Relaxed point defects in HgGa4As4S (R3m)

Each is one defect in a periodic cell, named by the atoms that it adds and removes. Nearby atoms may have rearranged, and its site needn't be the most stable one. Unless it was free, the lattice is the bulk crystal's, which may come from another functional.

One interstitial Ga atom (As28Ga29Hg7S7, charge +2, atomic moments summing to 0.6 μB), relaxed in r2SCAN:
71
Lattice="-8.047 -6.9689 0 2.0118 -10.4534 0 0 -2.323 16.612" pbc="T T T"
Hg -4.11 -13.94 0.126
Hg -5.989 -10.622 0.117
Hg -4.022 -7.008 0.086
Hg 0.035 -6.884 0.124
Hg -2.328 -10.216 0.172
Hg -7.681 -6.773 0.172
Hg -2.031 -3.899 0.177
As -6.039 -17.404 2.648
As -4.022 -13.921 2.646
As -6.053 -10.447 2.635
As -4.037 -6.962 2.612
As -0.009 -6.971 2.645
As -2.02 -3.489 2.649
As -2.035 -10.436 2.65
Ga -6.021 -15.085 3.427
Ga -4.038 -11.606 3.429
Ga -0.003 -11.611 3.364
Ga -6.029 -8.128 3.416
Ga -2.023 -8.119 3.423
Ga -4.023 -4.656 3.423
Ga 0.007 -4.659 3.428
As -0.009 -11.607 5.817
As -6.044 -15.091 5.861
As -4.037 -11.607 5.862
As -6.04 -8.124 5.852
As -2.025 -8.117 5.857
As -4.028 -4.644 5.861
As -0.008 -4.644 5.863
Ga -4.02 -16.261 6.64
Ga -2.01 -12.775 6.627
Ga -4.022 -9.29 6.648
Ga -0.002 -9.293 6.628
Ga -0.001 -2.319 6.624
Ga -6.034 -12.777 6.653
Ga -2.006 -5.807 6.658
As -4.029 -16.258 9.083
As -6.042 -12.772 9.094
As -2.019 -12.771 9.078
As -4.029 -9.287 9.089
As -0.008 -9.291 9.076
As -2.017 -5.81 9.099
As 0 -2.312 9.074
Ga -2.004 -3.484 9.831
Ga -6.034 -17.422 9.858
Ga -4.019 -13.943 9.858
Ga -6.03 -10.453 9.859
Ga -2.007 -10.455 9.86
Ga -4.023 -6.97 9.862
Ga 0.009 -6.976 9.864
As -6.017 -17.407 12.316
As -4.044 -13.927 12.318
As -6.008 -10.448 12.316
As -2.022 -10.436 12.317
As -4.034 -6.981 12.317
As 0.007 -6.987 12.325
As -2.011 -3.486 12.361
Ga -6.023 -15.107 13.107
Ga -2.066 -15.136 13.084
Ga -3.998 -11.622 13.095
Ga 0.012 -11.546 13.076
Ga -6.03 -8.144 13.089
Ga -2.008 -8.121 13.081
Ga 0.084 -4.686 13.086
Ga 0.016 -13.951 14.992
S -6.043 -15.15 15.406
S -1.972 -15.053 15.444
S 0.002 -11.67 15.435
S -4.164 -11.594 15.387
S -2.007 -8.261 15.376
S -5.917 -8.044 15.381
S -0.015 -4.619 15.446

S in place of one Ga atom (As28Ga27Hg7S8, charge +1), relaxed in r2SCAN:
70
Lattice="-8.047 -6.9689 0 2.0118 -10.4534 0 0 -2.323 16.612" pbc="T T T"
Hg -4.003 -6.983 0.023
As -6.064 -17.524 2.514
As -3.926 -13.897 2.523
As -2.048 -10.451 2.538
As -6.051 -10.441 2.539
As -0.107 -6.943 2.54
As -1.978 -3.428 2.534
As -4.046 -6.953 2.568
S -5.994 -15.116 3.353
Ga -4.044 -11.572 3.381
Ga -0.055 -11.587 3.4
Ga -2.068 -8.165 3.386
Ga -6.024 -8.133 3.389
Ga -3.963 -4.642 3.367
Ga -0.001 -4.616 3.364
As -4.029 -11.607 5.828
As -0.015 -11.62 5.837
As -6.047 -8.139 5.833
As -2.027 -8.128 5.834
As -4.011 -4.633 5.821
As -0.017 -4.638 5.816
As -6.032 -15.113 5.911
Ga -3.968 -16.287 6.636
Ga -6.039 -12.746 6.628
Ga -0.031 -9.318 6.648
Ga -2.002 -5.811 6.65
Ga -0.001 -2.328 6.649
Ga -2.018 -12.782 6.656
Ga -4.022 -9.296 6.653
As -4.027 -16.256 9.09
As -6.039 -12.781 9.084
As -2.016 -12.773 9.102
As -4.029 -9.289 9.097
As 0 -9.282 9.098
As -2.014 -5.805 9.098
As -0.005 -2.32 9.096
Ga -6.028 -17.427 9.899
Ga -4.016 -13.941 9.903
Ga -6.029 -10.459 9.894
Ga -2.007 -10.454 9.903
Ga -4.014 -6.972 9.901
Ga 0.008 -6.968 9.907
Ga -2.006 -3.489 9.905
As -6.027 -10.458 12.347
As -6.033 -17.423 12.354
As -4.025 -13.939 12.355
As -2.006 -10.45 12.354
As -4.022 -6.97 12.354
As 0.003 -6.966 12.359
As -2.01 -3.489 12.358
Ga -6.024 -15.107 13.137
Ga -2.003 -15.107 13.137
Ga -4.006 -11.621 13.134
Ga 0.012 -11.622 13.132
Ga -6.024 -8.142 13.128
Ga -1.999 -8.132 13.14
Ga 0.019 -4.649 13.136
S -6.035 -15.092 15.433
S -2.009 -15.105 15.429
S -4.018 -11.606 15.425
S -0.014 -11.611 15.427
S -6.014 -8.139 15.424
S -2.01 -8.124 15.432
S 0.004 -4.628 15.426
Hg -6.029 -19.705 16.563
Hg -4.032 -16.276 16.58
Hg -6.028 -12.76 16.598
Hg -2.02 -12.789 16.6
Hg 0.008 -9.291 16.603
Hg -2 -5.81 16.597

S in place of one Ga atom (As28Ga27Hg7S8, charge +2, atomic moments summing to 0.6 μB), relaxed in r2SCAN:
70
Lattice="-8.047 -6.9689 0 2.0118 -10.4534 0 0 -2.323 16.612" pbc="T T T"
As -6.041 -17.471 2.523
As -3.988 -13.913 2.519
As -2.056 -10.488 2.527
As -6.076 -10.413 2.523
As -3.997 -6.949 2.546
As -0.089 -6.942 2.531
As -2.007 -3.445 2.521
S -5.999 -15.112 3.353
Ga -4.081 -11.562 3.403
Ga -0.054 -11.604 3.411
Ga -2.045 -8.205 3.406
Ga -5.971 -8.117 3.407
Ga -3.973 -4.659 3.398
Ga -0.002 -4.604 3.396
As -4.025 -11.6 5.836
As -0.012 -11.622 5.842
As -6.042 -8.138 5.843
As -2.029 -8.125 5.842
As -4.01 -4.63 5.837
As -0.021 -4.631 5.834
As -6.032 -15.103 5.895
Ga -3.956 -16.291 6.642
Ga -6.036 -12.72 6.632
Ga -0.044 -9.322 6.645
Ga -2.017 -12.778 6.664
Ga -4.02 -9.293 6.666
Ga -2.001 -5.81 6.661
Ga 0 -2.32 6.663
As -4.035 -16.253 9.093
As -6.041 -12.789 9.084
As -2.015 -12.771 9.104
As -4.03 -9.286 9.102
As 0.01 -9.277 9.096
As -2.015 -5.804 9.102
As -0.006 -2.322 9.103
Ga -6.028 -17.43 9.904
Ga -4.014 -13.939 9.901
Ga -6.029 -10.461 9.889
Ga -2.005 -10.452 9.894
Ga -4.015 -6.971 9.9
Ga 0.005 -6.965 9.909
Ga -2.009 -3.49 9.91
As -6.031 -10.463 12.343
As -2.002 -10.446 12.348
As -6.033 -17.423 12.358
As -4.026 -13.938 12.353
As -4.023 -6.971 12.356
As 0.005 -6.962 12.362
As -2.018 -3.49 12.364
Ga -6.024 -15.106 13.129
Ga -2.012 -15.112 13.138
Ga -4.004 -11.619 13.12
Ga 0.011 -11.622 13.126
Ga -6.023 -8.146 13.118
Ga -1.994 -8.132 13.133
Ga 0.013 -4.643 13.136
S -6.036 -15.082 15.433
S -2.027 -15.116 15.441
S -4.015 -11.607 15.416
S -0.018 -11.621 15.429
S -6.006 -8.153 15.422
S -1.992 -8.13 15.435
S 0 -4.62 15.438
Hg -6.03 -19.701 16.549
Hg -4.051 -16.295 16.546
Hg -6.018 -12.755 16.578
Hg -2.028 -12.79 16.585
Hg -3.992 -9.311 16.608
Hg 0.028 -9.306 16.575
Hg -2.002 -5.814 16.578

As in place of one S atom (As29Ga28Hg7S6, charge -1), loosely relaxed in r2SCAN:
70
Lattice="-8.047 -6.9689 0 2.0118 -10.4534 0 0 -2.323 16.612" pbc="T T T"
Hg -4.109 -13.91 0.005
Hg -2.044 -10.511 0.008
Hg 1.986 -10.406 0.005
Hg -4.019 -6.969 0.043
Hg 0.063 -6.925 -0.001
Hg -1.963 -3.483 0.011
As -6.045 -17.407 2.562
As -4.01 -13.95 2.571
As -2.031 -10.459 2.564
As -6.04 -10.426 2.565
As -4.031 -6.965 2.587
As -0.033 -6.982 2.568
As -2.009 -3.485 2.567
Ga 0.005 -11.616 3.346
Ga 0.021 -4.66 3.348
Ga -6.032 -15.089 3.353
Ga -4.035 -11.63 3.355
Ga -6.039 -8.131 3.369
Ga -2.012 -8.146 3.372
Ga -4.011 -4.646 3.372
As -6.042 -15.097 5.82
As -4.032 -11.607 5.822
As -0.002 -11.605 5.81
As -6.046 -8.118 5.83
As -2.028 -8.133 5.832
As -4.023 -4.641 5.831
As -0.007 -4.648 5.814
Ga -4.018 -16.259 6.639
Ga -6.031 -12.779 6.629
Ga -2.003 -12.772 6.62
Ga -4.028 -9.294 6.644
Ga 0.003 -9.291 6.632
Ga -2.006 -5.813 6.632
Ga 0.003 -2.329 6.62
As -4.032 -16.258 9.09
As -6.037 -12.776 9.084
As -2.008 -12.767 9.073
As -4.034 -9.294 9.097
As -0.003 -9.287 9.087
As -2.023 -5.807 9.082
As -0.001 -2.33 9.073
Ga -6.032 -17.444 9.895
Ga -4.001 -13.934 9.891
Ga -6.032 -10.465 9.913
Ga -2.003 -10.454 9.905
Ga -4.023 -6.973 9.905
Ga -0.001 -6.966 9.896
Ga -2.004 -3.49 9.896
As -6.034 -17.435 12.337
As -4.016 -13.931 12.332
As -0.011 -6.963 12.336
As -2.015 -3.489 12.344
As -6.032 -10.462 12.363
As -2.004 -10.451 12.354
As -4.029 -6.969 12.354
Ga -6.026 -15.106 13.101
Ga -2.003 -15.105 13.157
Ga -4 -11.622 13.16
Ga 0.013 -11.628 13.16
Ga -6.027 -8.146 13.162
Ga -2.007 -8.132 13.159
Ga 0.005 -4.652 13.163
S -1.98 -15.14 15.433
S -3.999 -11.579 15.435
S -0.054 -11.64 15.434
S -6.019 -8.166 15.435
S -2.048 -8.12 15.434
S 0.007 -4.595 15.437
As -6.041 -15.103 15.461
Hg -6.014 -12.867 16.607

As in place of one Hg atom (As29Ga28Hg6S7, charge +1), loosely relaxed in r2SCAN:
70
Lattice="-8.047 -6.9689 0 2.0118 -10.4534 0 0 -2.323 16.612" pbc="T T T"
Hg -4.067 -13.875 0.07
Hg -5.94 -10.464 0.069
Hg -2.096 -10.519 0.075
Hg -3.908 -7.001 0.069
Hg 0.011 -6.894 0.067
Hg -2.132 -3.493 0.085
As -6.046 -17.435 2.424
As -4.039 -13.946 2.603
As -6.045 -10.456 2.6
As -2.03 -10.459 2.604
As -4.036 -6.966 2.599
As -0.012 -6.982 2.597
As -2.017 -3.486 2.61
Ga -6.038 -15.146 3.353
Ga -4.03 -11.63 3.4
Ga 0.02 -11.606 3.355
Ga -6.058 -8.126 3.352
Ga -2.019 -8.14 3.389
Ga -4.019 -4.65 3.392
Ga 0.006 -4.666 3.382
As -6.046 -15.112 5.813
As -4.033 -11.617 5.843
As 0 -11.603 5.814
As -6.051 -8.122 5.815
As -2.021 -8.129 5.839
As -4.03 -4.643 5.841
As -0.009 -4.646 5.834
Ga -4.023 -16.265 6.63
Ga -6.035 -12.793 6.621
Ga -2 -12.775 6.626
Ga -4.029 -9.294 6.627
Ga 0.002 -9.294 6.639
Ga -2.008 -5.814 6.642
Ga 0.002 -2.322 6.622
As -4.033 -16.262 9.085
As -6.041 -12.78 9.078
As -2.008 -12.772 9.083
As -4.03 -9.289 9.085
As -0.003 -9.283 9.095
As -2.018 -5.809 9.096
As -0.003 -2.318 9.079
Ga -6.033 -17.428 9.889
Ga -4.014 -13.94 9.87
Ga -6.032 -10.46 9.87
Ga -2.004 -10.455 9.886
Ga -4.023 -6.974 9.886
Ga 0.009 -6.965 9.897
Ga -2 -3.49 9.878
As -4.023 -13.934 12.331
As -6.026 -10.455 12.336
As -2.02 -3.485 12.342
As -6.035 -17.416 12.353
As -2.01 -10.443 12.352
As -4.023 -6.968 12.351
As 0.002 -6.954 12.362
Ga -6.02 -15.096 13.13
Ga -2.011 -15.104 13.125
Ga -4.005 -11.625 13.125
Ga 0.011 -11.622 13.114
Ga -6.027 -8.141 13.113
Ga -1.998 -8.126 13.134
Ga 0.012 -4.629 13.118
S -6.045 -15.079 15.426
S -2.043 -15.107 15.42
S -4.014 -11.594 15.42
S -0.028 -11.631 15.44
S -6.004 -8.143 15.441
S -1.988 -8.097 15.428
S -0.013 -4.625 15.457
As 0.005 -2.314 16.263

Hg in place of one S atom (As28Ga28Hg8S6, charge +2), relaxed in r2SCAN:
70
Lattice="-8.047 -6.9689 0 2.0118 -10.4534 0 0 -2.323 16.612" pbc="T T T"
Hg -1.988 -10.483 0.043
Hg -4.026 -6.995 0.027
Hg -1.999 -3.5 0.043
Hg -3.721 -14.155 0.137
Hg -0.024 -0.038 0.054
Hg -6.016 -10.091 0.167
Hg -0.321 -7.181 0.164
As -6.049 -17.459 2.586
As -4.041 -13.96 2.627
As -6.042 -10.469 2.648
As -2.013 -10.464 2.576
As -4.038 -6.993 2.577
As -0.017 -6.988 2.646
As -2.04 -3.501 2.577
Ga -6.039 -15.159 3.378
Ga -3.993 -11.631 3.374
Ga -0.007 -11.643 3.379
Ga -2.034 -8.164 3.402
Ga -6.034 -8.136 3.41
Ga -4.016 -4.688 3.385
Ga -0.031 -4.653 3.377
As -6.047 -15.125 5.824
As -4.026 -11.632 5.822
As -0.004 -11.637 5.822
As -2.025 -8.146 5.84
As -4.031 -4.662 5.831
As -0.01 -4.674 5.82
As -6.047 -8.144 5.85
Ga -4.02 -16.277 6.626
Ga -6.028 -12.805 6.604
Ga -2.003 -12.799 6.618
Ga -4.023 -9.317 6.623
Ga -0.002 -9.324 6.617
Ga -2.011 -5.83 6.624
Ga -0.002 -2.358 6.616
As -4.02 -16.278 9.075
As -6.039 -12.794 9.059
As -2.004 -12.789 9.068
As -4.025 -9.315 9.072
As -0.002 -9.308 9.07
As -2.028 -5.816 9.077
As 0.001 -2.354 9.067
Ga -6.025 -17.455 9.83
Ga -4.011 -13.955 9.836
Ga 0.003 -6.988 9.838
Ga -6.023 -10.482 9.858
Ga -2.003 -10.475 9.862
Ga -4.016 -7.003 9.865
Ga -2.002 -3.505 9.875
As -6.03 -17.487 12.307
As -3.978 -13.933 12.309
As -6.037 -10.462 12.32
As -2.019 -10.486 12.324
As -4.006 -6.995 12.328
As -0.04 -6.961 12.318
As -2.01 -3.504 12.34
Ga -6.021 -15.124 12.759
Ga -1.983 -15.147 13.12
Ga -4.034 -11.623 13.116
Ga -0.009 -11.64 13.115
Ga -5.995 -8.153 13.117
Ga -2.006 -8.188 13.119
Ga 0.024 -4.649 13.12
Hg -6.052 -15.103 15.449
S -2.019 -15.101 15.413
S -4.01 -11.654 15.411
S 0.027 -11.627 15.409
S -6.065 -8.167 15.411
S -2.007 -8.147 15.415
S 0.002 -4.689 15.414

Hg in place of one S atom (As28Ga28Hg8S6, charge -2), loosely relaxed in r2SCAN:
70
Lattice="-8.047 -6.9689 0 2.0118 -10.4534 0 0 -2.323 16.612" pbc="T T T"
Hg -4.35 -13.775 0.981
As -6.022 -17.411 2.517
As -2.011 -10.46 2.506
As -6.012 -10.446 2.523
As -4.024 -7.013 2.515
As -0.003 -7.013 2.503
As -1.968 -3.505 2.504
Ga 0.022 -11.629 3.281
Ga -6.022 -8.154 3.349
Ga -1.984 -8.15 3.342
Ga 0.068 -4.71 3.331
Ga -4.017 -11.53 3.446
Ga -3.888 -4.729 3.391
Ga -6.13 -15.159 3.476
As -3.986 -13.978 3.475
As 0.014 -11.611 5.757
As -6.034 -8.116 5.809
As -2.028 -8.143 5.828
As 0.007 -4.665 5.791
As -6.098 -15.146 5.924
As -4.004 -11.545 5.903
As -3.924 -4.706 5.868
Ga -3.995 -16.26 6.616
Ga -6.023 -12.781 6.611
Ga -1.964 -12.792 6.567
Ga 0.017 -2.352 6.557
Ga -4.022 -9.255 6.697
Ga -0.046 -9.329 6.68
Ga -1.937 -5.847 6.689
As -1.96 -12.755 9.01
As 0.018 -2.361 8.995
As -4.013 -16.26 9.058
As -6.041 -12.792 9.064
As -4.03 -9.273 9.136
As -0.031 -9.31 9.122
As -1.984 -5.82 9.13
Ga -6.027 -17.484 9.789
Ga -3.963 -13.913 9.778
Ga -6.028 -10.485 9.881
Ga -2.021 -10.476 9.934
Ga -4.011 -6.954 9.921
Ga -1.977 -3.475 9.869
Ga 0.019 -6.991 9.96
As -6.035 -17.483 12.192
As -3.975 -13.906 12.178
As 0.021 -13.896 12.314
As -6.046 -10.48 12.326
As -4.035 -6.942 12.35
As -2.044 -10.472 12.387
As 0.005 -6.981 12.41
Ga -5.941 -15.154 12.91
Ga -1.978 -15.049 13.098
Ga -6.037 -8.167 13.108
Ga -4.05 -11.667 13.163
Ga 0.024 -11.579 13.166
Ga -2.042 -8.142 13.171
Ga -0.011 -4.633 13.175
Hg -5.143 -15.604 15.174
S -2.081 -14.94 15.349
S -4.265 -11.84 15.439
S 0.017 -11.273 15.44
S -2.232 -8.177 15.429
S -6.026 -8.047 15.359
S -0.161 -4.503 15.433
Hg -6.037 -19.563 16.545
Hg -6.487 -13.211 16.526
Hg -1.939 -12.619 16.523
Hg 0.166 -8.59 16.51
Hg -2.26 -5.79 16.54
Hg -4.244 -9.501 16.551

Hg in place of one S atom (As28Ga28Hg8S6, charge +1, atomic moments summing to 0.6 μB), relaxed in r2SCAN:
70
Lattice="-8.047 -6.9689 0 2.0118 -10.4534 0 0 -2.323 16.612" pbc="T T T"
Hg -1.994 -10.461 0.015
Hg -4.045 -7.01 -0.001
Hg -1.993 -3.521 0.014
Hg -0.024 -0.042 0.029
Hg -3.753 -14.126 0.143
Hg -6.035 -10.198 0.181
Hg -0.235 -7.124 0.179
As -6.046 -17.444 2.571
As -4.037 -13.957 2.642
As -2.019 -10.46 2.56
As -4.042 -6.991 2.56
As -2.038 -3.5 2.561
As -6.045 -10.454 2.682
As -0.034 -6.989 2.681
Ga -6.044 -15.148 3.386
Ga -3.997 -11.625 3.381
Ga -0.004 -11.635 3.351
Ga -2.046 -8.167 3.405
Ga -6.036 -8.124 3.414
Ga -4.014 -4.686 3.378
Ga -0.031 -4.652 3.385
As -6.047 -15.124 5.832
As -4.019 -11.628 5.829
As -0.001 -11.631 5.797
As -2.038 -8.151 5.845
As -4.025 -4.663 5.824
As -0.016 -4.672 5.825
As -6.048 -8.133 5.854
Ga -4.015 -16.27 6.635
Ga -6.028 -12.799 6.605
Ga -1.99 -12.796 6.609
Ga -4.031 -9.316 6.644
Ga -0.007 -9.323 6.614
Ga -2.015 -5.832 6.628
Ga -0.004 -2.357 6.609
As -4.021 -16.275 9.076
As -6.037 -12.799 9.055
As -1.994 -12.788 9.053
As -4.029 -9.314 9.088
As -0.001 -9.309 9.063
As -2.03 -5.82 9.073
As 0.003 -2.36 9.052
Ga -6.025 -17.466 9.828
Ga -3.997 -13.947 9.832
Ga -0.002 -6.987 9.843
Ga -6.027 -10.49 9.866
Ga -1.999 -10.478 9.865
Ga -4.019 -6.996 9.879
Ga -1.998 -3.507 9.873
As -6.029 -17.47 12.272
As -3.992 -13.943 12.274
As -6.037 -10.472 12.325
As -2.01 -10.488 12.325
As -4.007 -6.994 12.339
As -0.012 -6.985 12.293
As -2.008 -3.509 12.337
Ga -6 -15.136 12.944
Ga -2.003 -15.129 13.109
Ga -4.023 -11.646 13.102
Ga 0.02 -11.637 13.104
Ga -6.02 -8.15 13.098
Ga -1.987 -8.177 13.11
Ga 0.019 -4.681 13.104
S -2.024 -15.096 15.411
S -4.042 -11.67 15.405
S 0.03 -11.604 15.406
S -2.006 -8.168 15.413
S -6.074 -8.147 15.399
S 0.01 -4.693 15.406
Hg -6.06 -15.103 15.509

Hg in place of one S atom (As28Ga28Hg8S6, charge -1, atomic moments summing to 0.6 μB), loosely relaxed in r2SCAN:
70
Lattice="-8.047 -6.9689 0 2.0118 -10.4534 0 0 -2.323 16.612" pbc="T T T"
Hg -4.187 -7.329 0.012
Hg -2.086 -3.534 0.001
Hg -6.575 -10.842 0.12
Hg 0.018 -6.302 0.086
Hg -3.727 -13.985 0.231
As -6.016 -17.414 2.54
As -1.989 -10.449 2.541
As -6.014 -10.437 2.629
As -4.012 -7 2.563
As -0.013 -6.999 2.615
As -1.967 -3.519 2.574
As -3.969 -13.963 2.759
Ga 0.036 -11.628 3.312
Ga -6.04 -15.121 3.386
Ga -3.992 -11.598 3.376
Ga -1.992 -8.156 3.402
Ga -6.017 -8.134 3.384
Ga -3.944 -4.693 3.408
Ga 0.065 -4.695 3.423
As -6.042 -15.103 5.844
As -4.008 -11.6 5.838
As 0.02 -11.599 5.779
As -6.035 -8.121 5.837
As -2.03 -8.134 5.861
As -3.992 -4.658 5.858
As -0.01 -4.655 5.856
Ga -4.007 -16.262 6.627
Ga -6.022 -12.776 6.627
Ga -1.967 -12.765 6.593
Ga -0.002 -9.298 6.643
Ga 0.009 -2.336 6.604
Ga -4.023 -9.296 6.668
Ga -1.995 -5.822 6.674
As -1.982 -12.75 9.034
As 0.002 -2.355 9.04
As -4.024 -16.259 9.066
As -6.045 -12.777 9.08
As -4.042 -9.288 9.117
As -0.015 -9.29 9.098
As -2.036 -5.796 9.113
Ga -6.029 -17.473 9.808
Ga -3.977 -13.919 9.795
Ga -6.035 -10.469 9.91
Ga -2.017 -10.459 9.914
Ga -4.034 -6.967 9.916
Ga -0.016 -6.964 9.904
Ga -2.006 -3.467 9.9
As -6.04 -17.477 12.225
As -3.984 -13.913 12.211
As -0.009 -13.904 12.353
As -6.054 -10.46 12.362
As -2.041 -10.465 12.375
As -4.041 -6.956 12.361
As -0.042 -6.959 12.353
Ga -5.998 -15.126 12.812
Ga -2.006 -15.086 13.132
Ga -4.049 -11.654 13.171
Ga 0.009 -11.577 13.174
Ga -6.039 -8.137 13.152
Ga -2.04 -8.149 13.176
Ga -0.016 -4.636 13.172
Hg -5.622 -15.367 15.227
S -1.919 -14.944 15.41
S -4.235 -11.913 15.44
S 0.03 -11.27 15.448
S -5.994 -8.155 15.433
S -2.248 -8.199 15.443
S -0.097 -4.525 15.442
Hg -1.932 -12.559 16.58
Hg 1.94 -12.617 16.585

Hg in place of one As atom (As27Ga28Hg8S7, charge +1), relaxed in r2SCAN:
70
Lattice="-8.047 -6.9689 0 2.0118 -10.4534 0 0 -2.323 16.612" pbc="T T T"
Hg -7.023 -7.551 0.553
As -4.062 -14.022 2.539
As -6.059 -10.553 2.489
As -2.166 -10.444 2.528
As -3.895 -6.892 2.491
As -0.085 -6.894 2.522
As -2.041 -3.385 2.557
Hg 1.714 -10.275 2.872
Ga -5.869 -8.19 3.08
Ga -4.11 -11.702 3.394
Ga -2.009 -8.132 3.408
Ga -4.028 -4.619 3.403
Ga -0.064 -4.567 3.386
Ga -6.152 -14.719 3.561
Ga -0.382 -11.65 3.566
As -6.132 -8.073 5.635
As -4.082 -11.599 5.84
As -2.066 -8.088 5.845
As -4.067 -4.607 5.85
As -0.054 -4.62 5.832
As -6.105 -15.023 5.942
As -0.102 -11.588 5.948
Ga -4.056 -16.254 6.609
Ga -4.094 -9.255 6.585
Ga -0.028 -2.297 6.606
Ga -2.099 -12.771 6.729
Ga -6.083 -12.697 6.719
Ga -0.076 -9.251 6.71
Ga -2.05 -5.773 6.668
As -4.055 -16.26 9.074
As -6.066 -12.745 9.146
As -4.07 -9.265 9.063
As -0.033 -9.267 9.145
As -2.045 -5.782 9.112
As -0.015 -2.302 9.071
As -2.054 -12.767 9.156
Ga -6.048 -17.425 9.914
Ga -4.051 -13.948 9.921
Ga -6.048 -10.427 9.922
Ga -2.044 -10.438 9.924
Ga -4.043 -6.96 9.911
Ga -0.023 -6.943 9.926
Ga -2.015 -3.466 9.916
As -6.047 -17.434 12.368
As -4.029 -13.939 12.371
As -2.01 -10.451 12.394
As -6.026 -10.447 12.371
As -4.028 -6.971 12.366
As 0 -6.952 12.369
As -2.013 -3.476 12.374
Ga -6.027 -15.115 13.127
Ga -2.002 -15.111 13.148
Ga -1.994 -8.124 13.149
Ga -4.008 -11.622 13.177
Ga 0.013 -11.627 13.234
Ga -6.029 -8.142 13.16
Ga 0.019 -4.635 13.159
S -6.022 -15.205 15.413
S -2.012 -15.12 15.445
S -5.975 -8.162 15.446
S -1.851 -8.096 15.439
S 0.046 -4.654 15.447
S 0.245 -11.806 15.506
S -3.977 -11.637 15.472
Hg -5.99 -12.942 16.526
Hg -3.834 -9.246 16.523
Hg -3.994 -16.316 16.587
Hg -1.849 -12.759 16.571
Hg 0.072 -9.546 16.581
Hg -1.969 -5.767 16.601

Hg in place of one As atom (As27Ga28Hg8S7, charge +3), relaxed in r2SCAN:
70
Lattice="-8.047 -6.9689 0 2.0118 -10.4534 0 0 -2.323 16.612" pbc="T T T"
Hg -2.005 -10.561 0.032
Hg -5.927 -10.438 0.01
Hg -3.924 -7.069 0.016
Hg 0.053 -6.875 0.024
As -4.002 -13.953 2.531
As -2.004 -3.512 2.549
As -6.082 -10.49 2.554
As -2.067 -10.457 2.573
As -3.974 -6.914 2.554
As -0.022 -6.948 2.567
Hg -6.074 -17.383 2.655
Ga -4.078 -11.64 3.428
Ga -1.998 -8.138 3.438
Ga -4.023 -4.627 3.44
Ga -6.029 -14.718 3.544
Ga -0.325 -11.802 3.544
Ga -5.704 -8.304 3.535
Ga -0.021 -4.626 3.467
As -6.045 -15.088 5.913
As -4.045 -11.617 5.866
As -0.007 -11.6 5.908
As -6.069 -8.111 5.899
As -2.038 -8.114 5.871
As -0.016 -4.652 5.887
As -4.022 -4.631 5.867
Ga -3.999 -16.235 6.687
Ga -2.039 -12.787 6.698
Ga -6.04 -12.746 6.723
Ga -4.013 -9.308 6.686
Ga -0.03 -9.267 6.689
Ga -2.019 -5.805 6.698
Ga -0.011 -2.349 6.693
As -4.03 -16.254 9.123
As -2.02 -12.767 9.133
As -4.038 -9.285 9.127
As -0.008 -9.286 9.125
As -2.022 -5.802 9.133
As -0.006 -2.313 9.128
As -6.046 -12.769 9.153
Ga -6.031 -17.422 9.921
Ga -4.021 -13.94 9.92
Ga -6.038 -10.447 9.932
Ga -2.01 -10.45 9.916
Ga -4.021 -6.968 9.918
Ga -0.004 -6.974 9.92
Ga -2.005 -3.484 9.92
As -6.033 -17.426 12.381
As -4.022 -13.94 12.368
As -6.037 -10.449 12.389
As -2.029 -10.445 12.367
As -4.002 -6.953 12.366
As 0.004 -6.986 12.366
As -2.007 -3.48 12.378
Ga -6.018 -15.11 13.131
Ga -1.997 -15.095 13.133
Ga -4.017 -11.63 13.134
Ga -0.012 -11.607 13.127
Ga -5.994 -8.118 13.125
Ga -1.998 -8.135 13.141
Ga 0.01 -4.681 13.123
S -6.031 -15.069 15.434
S -2.017 -15.127 15.437
S -3.974 -11.641 15.44
S -1.996 -8.153 15.442
S -0.082 -11.549 15.463
S -5.914 -8.097 15.453
S -0.002 -4.773 15.452
Hg 0.014 -2.34 15.791
Hg -4.071 -16.213 16.594
Hg -2.097 -5.876 16.61

Hg in place of one As atom (As27Ga28Hg8S7, charge -1), relaxed in r2SCAN:
70
Lattice="-8.047 -6.9689 0 2.0118 -10.4534 0 0 -2.323 16.612" pbc="T T T"
Hg -4.053 -14.085 0.045
Hg -4.093 -6.959 0.01
Hg -0.047 -0.559 0.034
Hg -5.996 -10.512 0.077
Hg 0.058 -7.091 0.064
Hg -2.05 -3.582 0.076
As -2.217 -10.38 2.539
Hg -5.997 -17.347 2.598
As -4.079 -13.975 2.609
As -6.067 -10.325 2.61
As -3.859 -6.862 2.553
As 0.061 -6.895 2.616
As -2.032 -3.309 2.605
Ga -0.176 -11.372 3.31
Ga -4.15 -11.619 3.374
Ga -1.944 -8.077 3.365
Ga -5.865 -7.927 3.356
Ga -4 -4.563 3.379
Ga -0.028 -4.526 3.362
Ga -6.067 -15.031 3.611
As -4.035 -11.586 5.842
As -0.025 -11.577 5.792
As -5.991 -8.101 5.832
As -2.001 -8.102 5.836
As -4.027 -4.608 5.846
As -0.007 -4.603 5.834
As -6.037 -15.046 6.005
Ga -2.004 -5.78 6.641
Ga 0.012 -2.269 6.605
Ga -3.989 -16.261 6.681
Ga -6.034 -12.707 6.7
Ga -2.008 -12.747 6.655
Ga -4 -9.266 6.665
Ga -0.01 -9.3 6.673
As -4.012 -16.259 9.132
As -2.025 -12.768 9.109
As -6.038 -12.75 9.139
As -4.01 -9.286 9.119
As -0.011 -9.308 9.111
As -2.013 -5.794 9.096
As -0.004 -2.305 9.078
Ga -6.025 -17.425 9.924
Ga -4.015 -13.94 9.928
Ga -2.008 -10.462 9.94
Ga -6.027 -10.43 9.92
Ga -3.998 -6.972 9.934
Ga 0.004 -6.992 9.872
Ga -2.008 -3.476 9.909
As 0.006 -7.017 12.301
As -6.033 -17.43 12.375
As -4.022 -13.946 12.381
As -2.026 -10.463 12.383
As -6.037 -10.445 12.362
As -3.998 -6.975 12.387
As -2.02 -3.487 12.362
Ga 0.009 -4.703 13.053
Ga -6.022 -15.116 13.178
Ga -1.999 -15.116 13.194
Ga -4.032 -11.632 13.179
Ga -0.002 -11.62 13.177
Ga -6.01 -8.133 13.183
Ga -1.981 -8.147 13.192
S -0.014 -5.027 15.271
S 0.057 -11.676 15.435
S -6.127 -8.228 15.439
S -6.011 -15.144 15.459
S -2.043 -15.146 15.478
S -4.036 -11.629 15.454
S -1.986 -8.213 15.471
Hg -1.947 -12.768 16.607
